Relaxed structures from a DFT study of RuCp2 adsorbed on a free sheet of graphene

They can include metastable forms and reference structures, such as a clean host or a free molecule. Learned potentials proposed many of the starting structures, and made any amorphous part.

A slab (C60H10Ru), relaxed in r2SCAN+rVV10 with the first atom held:
71
Lattice="12.2736 0 0 -6.1368 10.6293 0 0 0 21" pbc="T T F"
C 0 0 5.001
C 2.454 0 4.984
C 4.909 0 4.993
C 7.364 0 5.012
C 9.818 0 5.016
C 0 1.417 5.01
C 2.454 1.417 4.998
C 4.909 1.417 5.003
C 7.364 1.417 5.015
C 9.818 1.417 5.018
C -1.228 2.126 5.016
C 1.227 2.126 5.008
C 3.682 2.126 5.005
C 6.136 2.126 5.012
C 8.591 2.126 5.018
C -1.228 3.543 5.016
C 1.227 3.543 5.015
C 3.682 3.543 5.013
C 6.136 3.543 5.014
C 8.591 3.543 5.015
C -2.455 4.252 5.013
C 0 4.252 5.016
C 2.454 4.252 5.016
C 4.909 4.252 5.014
C 7.364 4.252 5.012
C -2.455 5.669 5.004
C 0 5.669 5.012
C 2.455 5.669 5.017
C 4.909 5.669 5.013
C 7.364 5.669 5.003
C -3.682 6.378 4.994
C -1.228 6.377 5.003
C 1.227 6.378 5.014
C 3.682 6.378 5.015
C 6.136 6.378 5.003
C -3.682 7.795 4.982
C -1.228 7.795 4.992
C 1.227 7.795 5.011
C 3.682 7.795 5.013
C 6.137 7.795 4.995
C -4.91 8.504 4.983
C -2.456 8.504 4.98
C 0 8.504 5.001
C 2.454 8.503 5.014
C 4.909 8.503 5.005
C -4.909 9.921 4.986
C -2.455 9.92 4.98
C 0 9.921 5.001
C 2.454 9.921 5.015
C 4.909 9.921 5.007
H -1.438 8.895 7.545
H 3.409 0.645 7.57
H 7.612 7.129 7.557
H 6.323 9.509 7.557
C 3.702 0.068 8.434
C 7.322 7.698 8.427
C 6.641 8.955 8.427
C -1.754 9.441 8.421
Ru -3.691 9.194 9.394
C 3.483 0.437 9.797
C 7.546 7.318 9.785
C -1.552 9.034 9.775
C 6.445 9.351 9.785
H 2.997 1.337 10.139
H 8.034 6.415 10.118
H -1.061 8.129 10.098
H 5.956 10.253 10.117
C 7.004 8.339 10.625
C -2.108 10.038 10.626
H 7.012 8.344 11.704
H -2.112 10.025 11.704

A slab (C60H10Ru), relaxed in r2SCAN+rVV10 with the first atom held:
71
Lattice="12.2736 0 0 -6.1368 10.6293 0 0 0 21" pbc="T T F"
C 0 0 5.001
C 2.455 0 5.006
C 4.911 0.001 4.988
C 7.365 0.001 4.963
C 9.819 0.001 4.977
C 0 1.417 5
C 2.456 1.417 5.006
C 4.911 1.418 4.982
C 7.365 1.417 4.954
C 9.819 1.417 4.97
C -1.228 2.126 4.989
C 1.228 2.126 5.007
C 3.683 2.126 4.998
C 6.138 2.126 4.965
C 8.591 2.126 4.958
C -1.227 3.543 4.996
C 1.228 3.543 5.008
C 3.683 3.543 5.001
C 6.138 3.542 4.978
C 8.592 3.542 4.973
C -2.455 4.251 4.99
C 0 4.252 5.006
C 2.455 4.252 5.008
C 4.911 4.251 4.995
C 7.365 4.251 4.981
C -2.454 5.669 5.002
C 0.001 5.669 5.008
C 2.455 5.669 5.008
C 4.91 5.669 5.003
C 7.365 5.668 4.997
C -3.682 6.378 5.003
C -1.227 6.378 5.007
C 1.228 6.378 5.008
C 3.683 6.378 5.006
C 6.137 6.378 5.003
C -3.681 7.795 5.008
C -1.227 7.795 5.006
C 1.228 7.795 5
C 3.683 7.795 5.001
C 6.137 7.795 5.006
C -4.909 8.504 5.008
C -2.454 8.504 5.007
C 0.001 8.504 4.997
C 2.455 8.504 4.992
C 4.91 8.504 5.001
C -4.909 9.921 5.007
C -2.454 9.921 5.003
C 0.001 9.921 4.981
C 2.455 9.921 4.973
C 4.909 9.921 4.994
C 7.68 0.279 8.245
H 5.457 0.565 8.243
H 9.802 1.001 8.244
H 1.651 9.835 8.22
C 6.446 0.999 8.257
C 8.747 1.231 8.257
C 6.749 2.396 8.272
C 8.172 2.539 8.274
H 6.031 3.202 8.272
H 8.716 3.472 8.276
Ru 7.559 1.466 10.066
H 1.667 9.789 11.847
C 7.689 0.233 11.857
H 5.466 0.503 11.866
C 6.45 0.944 11.867
H 9.804 0.969 11.87
C 8.749 1.191 11.869
C 6.744 2.342 11.886
C 8.165 2.495 11.887
H 6.021 3.142 11.902
H 8.702 3.43 11.903
